Relaxed structures: Fm-3m ZrO2(110) on Fm-3m KI(110)

6 cells of ZrO2(110) on 3 of KI(110), with [1-11] along [1-1-2]; the film is strained by −2.4% and −2.4% in the plane and +2.1% along its normal. The learned potential PET-MAD placed the film on the substrate, for up to three pairs of terminations. DFT then relaxed up to 6 Å on each side of the interface, with the rest of the substrate held and the rest of the film rigid, and the same atoms of each slab alone.

The interface (24 I, 24 K, 132 O and 66 Zr atoms), relaxed in r2SCAN+rVV10:
246
Lattice="4.9589 7.0129 0 -9.9177 7.0129 0 0 0 51.84" pbc="T T F"
I -7.434 7.013 6.64
I -2.475 7.013 6.64
I 2.484 7.013 6.64
K -2.479 3.503 6.753
K -7.438 10.516 6.753
K -2.479 10.516 6.753
I -4.959 3.509 9.104
I 0 3.509 9.104
K -9.914 7.014 9.061
K -4.955 7.014 9.061
K 0.004 7.014 9.061
I -4.959 10.521 9.104
K -2.479 3.506 11.58
K 2.479 3.506 11.58
I -7.438 7.013 11.58
I -2.479 7.013 11.58
I 2.479 7.013 11.58
K -2.479 10.519 11.58
K 0 0 14.059
I -4.959 3.506 14.059
I 0 3.506 14.059
K -4.959 7.013 14.059
K 0 7.013 14.059
I -4.959 10.519 14.059
K -2.479 3.506 16.538
K 2.479 3.506 16.538
I -7.438 7.013 16.538
I -2.479 7.013 16.538
I 2.479 7.013 16.538
K -2.479 10.519 16.538
K 0 0 19.018
I -4.959 3.506 19.018
I 0 3.506 19.018
K -4.959 7.013 19.018
K 0 7.013 19.018
I -4.959 10.519 19.018
I -2.602 6.913 21.422
I 2.51 7.088 21.41
K -2.514 10.45 21.41
K -2.465 3.52 21.456
I -7.446 6.995 21.53
K -7.195 10.593 21.557
K -0.055 0.975 23.611
I -0.121 10.187 23.806
I 0.411 4.303 23.9
I -4.645 9.826 24.02
K -5.089 6.44 24.068
K -1.158 7.155 24.465
O 0.501 0.818 26.051
O -5.492 7.028 26.589
O 2.922 4.68 26.749
O -1.218 5.761 26.701
O -2.002 8.209 26.717
O -4.462 4.709 26.813
O 2.065 6.957 26.764
O 1.321 9.394 26.764
O -2.823 10.516 26.861
O -0.394 3.397 27.016
Zr 0.891 5.15 26.979
Zr 4.194 6.408 26.968
Zr -7.51 7.601 26.973
Zr -4.128 8.912 26.958
O -6.185 9.318 26.994
Zr -0.796 9.986 26.986
O -3.698 12.832 27.034
Zr -2.423 4.05 27.096
Zr -4.948 5.912 28.403
Zr -1.635 7.056 28.442
Zr 1.676 8.136 28.387
O -3.753 7.633 28.55
O 3.873 7.675 28.52
Zr -6.594 10.538 28.549
O 0.387 6.394 28.601
O -8.066 8.707 28.583
O -0.352 8.799 28.633
O -2.82 5.298 28.678
O -6.922 6.522 28.708
O -4.468 9.982 28.704
O -1.202 11.123 28.669
Zr -3.264 11.727 28.655
O -5.453 12.286 28.731
Zr -0.06 2.499 28.843
O -2.173 2.921 28.806
O 1.324 4.159 28.75
O 2.061 7.191 30.403
O -2.104 8.295 30.436
O -6.288 9.493 30.43
O -0.434 3.649 30.517
O -4.582 4.863 30.474
O -1.252 6.004 30.539
Zr -7.418 7.672 30.549
O -3.732 12.972 30.477
O 0.363 1.303 30.589
Zr -2.568 4.209 30.587
O 2.864 4.821 30.631
Zr 0.826 5.412 30.569
Zr 4.114 6.486 30.558
O -5.372 7.174 30.583
Zr -4.126 8.844 30.558
O 1.177 9.499 30.64
Zr -0.815 10.02 30.563
O -2.903 10.666 30.573
Zr -0.01 2.43 32.359
O -2.081 3.029 32.359
O 1.224 4.197 32.359
O -2.898 5.338 32.359
Zr -4.969 5.936 32.359
O -7.04 6.535 32.359
O 0.408 6.507 32.359
Zr -1.663 7.105 32.359
O -3.734 7.704 32.359
O 3.713 7.676 32.359
Zr 1.643 8.274 32.359
O -7.857 8.845 32.359
O -0.429 8.873 32.359
O -4.551 10.014 32.359
Zr -6.622 10.612 32.359
O -1.245 11.182 32.359
Zr -3.316 11.781 32.359
O -5.387 12.379 32.359
O 0.398 1.275 34.193
O -0.419 3.585 34.192
Zr -2.49 4.183 34.192
O -4.561 4.782 34.193
O 2.887 4.754 34.192
Zr 0.816 5.352 34.192
O -1.255 5.951 34.193
Zr 4.122 6.521 34.192
O -5.378 7.091 34.192
O 2.051 7.119 34.193
Zr -7.449 7.69 34.192
O -2.072 8.26 34.192
Zr -4.143 8.858 34.192
O 1.234 9.429 34.192
O -6.214 9.457 34.193
Zr -0.837 10.027 34.192
O -2.908 10.626 34.193
O -3.725 12.936 34.192
Zr -0.01 2.43 36.026
O -2.081 3.029 36.026
O 1.224 4.197 36.026
O -2.898 5.338 36.026
Zr -4.969 5.936 36.026
O -7.04 6.535 36.026
O 0.408 6.507 36.026
Zr -1.663 7.105 36.026
O -3.734 7.704 36.026
O 3.713 7.676 36.026
Zr 1.643 8.274 36.026
O -7.857 8.845 36.026
O -0.429 8.873 36.026
O -4.551 10.014 36.026
Zr -6.622 10.612 36.026
O -1.245 11.182 36.026
Zr -3.316 11.781 36.026
O -5.387 12.379 36.026
O 0.398 1.275 37.86
O -0.419 3.585 37.86
Zr -2.49 4.183 37.86
O -4.561 4.782 37.86
O 2.887 4.754 37.86
Zr 0.816 5.352 37.86
O -1.255 5.951 37.86
Zr 4.122 6.521 37.86
O -5.378 7.091 37.86
O 2.051 7.119 37.86
Zr -7.449 7.69 37.86
O -2.072 8.26 37.86
Zr -4.143 8.858 37.86
O 1.234 9.429 37.86
O -6.214 9.457 37.86
Zr -0.837 10.027 37.86
O -2.908 10.626 37.86
O -3.725 12.936 37.86
Zr -0.01 2.43 39.694
O -2.081 3.029 39.694
O 1.224 4.197 39.694
O -2.898 5.338 39.694
Zr -4.969 5.936 39.694
O -7.04 6.535 39.694
O 0.408 6.507 39.694
Zr -1.663 7.105 39.694
O -3.734 7.704 39.694
O 3.713 7.676 39.694
Zr 1.643 8.274 39.694
O -7.857 8.845 39.694
O -0.429 8.873 39.694
O -4.551 10.014 39.694
Zr -6.622 10.612 39.694
O -1.245 11.182 39.694
Zr -3.316 11.781 39.694
O -5.387 12.379 39.694
Zr -2.49 4.183 41.45
Zr 0.816 5.351 41.45
Zr 4.122 6.52 41.45
Zr -7.448 7.689 41.45
Zr -4.143 8.858 41.45
Zr -0.837 10.027 41.45
O 0.399 1.272 41.518
O -0.419 3.586 41.519
O -4.559 4.778 41.518
O 2.887 4.755 41.519
O -1.253 5.947 41.518
O -5.378 7.093 41.519
O 2.052 7.116 41.518
O -2.072 8.262 41.519
O 1.234 9.431 41.519
O -6.212 9.454 41.518
O -2.907 10.622 41.518
O -3.725 12.937 41.519
O -2.079 3.024 43.342
O 1.227 4.193 43.342
O -2.899 5.346 43.344
O -7.038 6.531 43.342
O 0.406 6.514 43.344
O -3.732 7.699 43.342
O 3.712 7.683 43.344
O -7.858 8.852 43.344
O -0.426 8.868 43.342
O -4.552 10.021 43.344
O -1.247 11.19 43.344
O -5.385 12.375 43.342
Zr -0.01 2.432 43.515
Zr -4.968 5.938 43.515
Zr -1.663 7.107 43.515
Zr 1.643 8.276 43.515
Zr -6.621 10.613 43.515
Zr -3.316 11.782 43.515
Zr -2.491 4.185 44.963
Zr 0.815 5.354 44.963
Zr 4.121 6.523 44.963
Zr -7.449 7.692 44.963
Zr -4.144 8.86 44.963
Zr -0.838 10.029 44.963
O 0.41 1.242 45.228
O -0.434 3.623 45.225
O -4.549 4.748 45.228
O 2.872 4.792 45.225
O -1.243 5.917 45.228
O -5.393 7.129 45.225
O 2.063 7.086 45.228
O -2.087 8.298 45.225
O -6.202 9.423 45.228
O 1.219 9.467 45.225
O -2.896 10.592 45.228
O -3.74 12.973 45.225

The strained slab of Fm-3m ZrO2(110) alone (132 O and 66 Zr atoms), relaxed in r2SCAN+rVV10:
198
Lattice="4.9589 7.0129 0 -9.9177 7.0129 0 0 0 32" pbc="T T F"
O 0.415 1.225 6.801
O -0.424 3.603 6.794
O -4.542 4.732 6.802
O 2.881 4.772 6.795
O -1.237 5.901 6.801
O -5.384 7.109 6.795
O 2.07 7.069 6.801
O -2.077 8.278 6.794
O -6.195 9.407 6.801
O 1.228 9.447 6.795
O -2.89 10.576 6.802
O -3.73 12.954 6.794
Zr -2.48 4.158 7.047
Zr 0.826 5.326 7.047
Zr 4.132 6.495 7.047
Zr -7.438 7.663 7.047
Zr -4.134 8.833 7.047
Zr -0.827 10.001 7.047
Zr -0.001 2.405 8.499
Zr -4.96 5.912 8.501
Zr -1.654 7.081 8.499
Zr 1.652 8.249 8.5
Zr -6.613 10.587 8.501
Zr -3.307 11.756 8.5
O -2.067 2.99 8.669
O 1.238 4.158 8.67
O -2.888 5.311 8.672
O -7.026 6.496 8.67
O 0.418 6.48 8.671
O 3.723 7.649 8.671
O -3.72 7.665 8.669
O -7.847 8.818 8.671
O -0.414 8.834 8.67
O -4.542 9.986 8.672
O -1.235 11.155 8.671
O -5.373 12.34 8.669
O 0.393 1.292 10.497
O -0.424 3.6 10.506
O -4.566 4.798 10.498
O 2.883 4.768 10.505
O -1.26 5.967 10.497
O -5.382 7.106 10.505
O 2.045 7.136 10.498
O -2.076 8.275 10.506
O 1.23 9.444 10.505
O -6.219 9.473 10.498
O -2.913 10.643 10.497
O -3.729 12.95 10.506
Zr -2.486 4.176 10.564
Zr 0.819 5.345 10.564
Zr 4.125 6.514 10.564
Zr -7.446 7.682 10.564
Zr -4.139 8.851 10.564
Zr -0.834 10.02 10.564
Zr -0.006 2.42 12.334
O -2.077 3.018 12.334
O 1.229 4.187 12.334
O -2.894 5.328 12.334
Zr -4.965 5.926 12.334
O -7.036 6.525 12.334
O 0.412 6.497 12.334
Zr -1.659 7.095 12.334
O -3.73 7.693 12.334
O 3.718 7.665 12.334
Zr 1.647 8.264 12.334
O -7.853 8.834 12.334
O -0.424 8.862 12.334
O -4.547 10.003 12.334
Zr -6.618 10.601 12.334
O -1.241 11.172 12.334
Zr -3.312 11.77 12.334
O -5.383 12.369 12.334
O 0.402 1.265 14.168
O -0.414 3.575 14.168
Zr -2.485 4.173 14.168
O 2.891 4.743 14.168
O -4.556 4.771 14.168
Zr 0.821 5.342 14.168
O -1.251 5.94 14.168
Zr 4.126 6.51 14.168
O -5.373 7.081 14.168
O 2.055 7.109 14.168
Zr -7.444 7.679 14.168
O -2.067 8.25 14.168
Zr -4.138 8.848 14.168
O -6.21 9.447 14.168
O 1.238 9.419 14.168
Zr -0.832 10.017 14.168
O -2.904 10.615 14.168
O -3.72 12.925 14.168
Zr -0.006 2.42 16.002
O -2.077 3.018 16.002
O 1.229 4.187 16.002
O -2.894 5.328 16.002
Zr -4.965 5.926 16.002
O -7.036 6.525 16.002
O 0.412 6.497 16.002
Zr -1.659 7.095 16.002
O -3.73 7.693 16.002
O 3.718 7.665 16.002
Zr 1.647 8.264 16.002
O -7.853 8.834 16.002
O -0.424 8.862 16.002
O -4.547 10.003 16.002
Zr -6.618 10.601 16.002
O -1.241 11.172 16.002
Zr -3.312 11.77 16.002
O -5.383 12.369 16.002
O 0.402 1.265 17.836
O -0.414 3.575 17.835
Zr -2.485 4.173 17.835
O 2.891 4.743 17.835
O -4.556 4.771 17.836
Zr 0.821 5.342 17.835
O -1.251 5.94 17.836
Zr 4.126 6.51 17.835
O -5.373 7.081 17.835
O 2.055 7.109 17.836
Zr -7.444 7.679 17.835
O -2.067 8.25 17.835
Zr -4.138 8.848 17.835
O -6.21 9.447 17.836
O 1.238 9.419 17.835
Zr -0.832 10.017 17.835
O -2.904 10.615 17.836
O -3.72 12.925 17.835
Zr -0.006 2.42 19.669
O -2.077 3.018 19.669
O 1.229 4.187 19.669
O -2.894 5.328 19.669
Zr -4.965 5.926 19.669
O -7.036 6.525 19.669
O 0.412 6.497 19.669
Zr -1.659 7.095 19.669
O -3.73 7.693 19.669
O 3.718 7.665 19.669
Zr 1.647 8.264 19.669
O -7.853 8.834 19.669
O -0.424 8.862 19.669
O -4.547 10.003 19.669
Zr -6.618 10.601 19.669
O -1.241 11.172 19.669
Zr -3.312 11.77 19.669
O -5.383 12.369 19.669
Zr -2.485 4.172 21.425
Zr 0.821 5.341 21.425
Zr 4.127 6.51 21.425
Zr -7.444 7.679 21.425
Zr -4.138 8.848 21.425
Zr -0.832 10.016 21.425
O 0.404 1.262 21.493
O -0.415 3.576 21.494
O 2.891 4.745 21.494
O -4.555 4.768 21.493
O -1.249 5.937 21.493
O -5.373 7.083 21.494
O 2.057 7.106 21.493
O -2.067 8.251 21.494
O -6.208 9.443 21.493
O 1.238 9.42 21.494
O -2.902 10.612 21.493
O -3.72 12.927 21.494
O -2.075 3.014 23.317
O 1.231 4.183 23.317
O -2.895 5.335 23.319
O -7.034 6.52 23.317
O 0.411 6.504 23.319
O -3.728 7.689 23.317
O 3.717 7.673 23.319
O -7.854 8.841 23.319
O -0.422 8.858 23.317
O -4.548 10.01 23.319
O -1.242 11.179 23.319
O -5.381 12.364 23.317
Zr -0.005 2.421 23.491
Zr -4.964 5.928 23.491
Zr -1.658 7.096 23.491
Zr 1.648 8.265 23.491
Zr -6.617 10.603 23.491
Zr -3.311 11.772 23.491
Zr -2.486 4.175 24.939
Zr 0.82 5.343 24.939
Zr 4.126 6.512 24.939
Zr -7.445 7.681 24.939
Zr -4.139 8.85 24.939
Zr -0.833 10.019 24.939
O 0.414 1.231 25.204
O -0.43 3.613 25.201
O -4.545 4.738 25.204
O 2.876 4.781 25.201
O -1.239 5.907 25.204
O -5.389 7.119 25.201
O 2.067 7.075 25.204
O -2.083 8.288 25.201
O -6.198 9.413 25.204
O 1.223 9.457 25.201
O -2.892 10.582 25.204
O -3.736 12.963 25.201
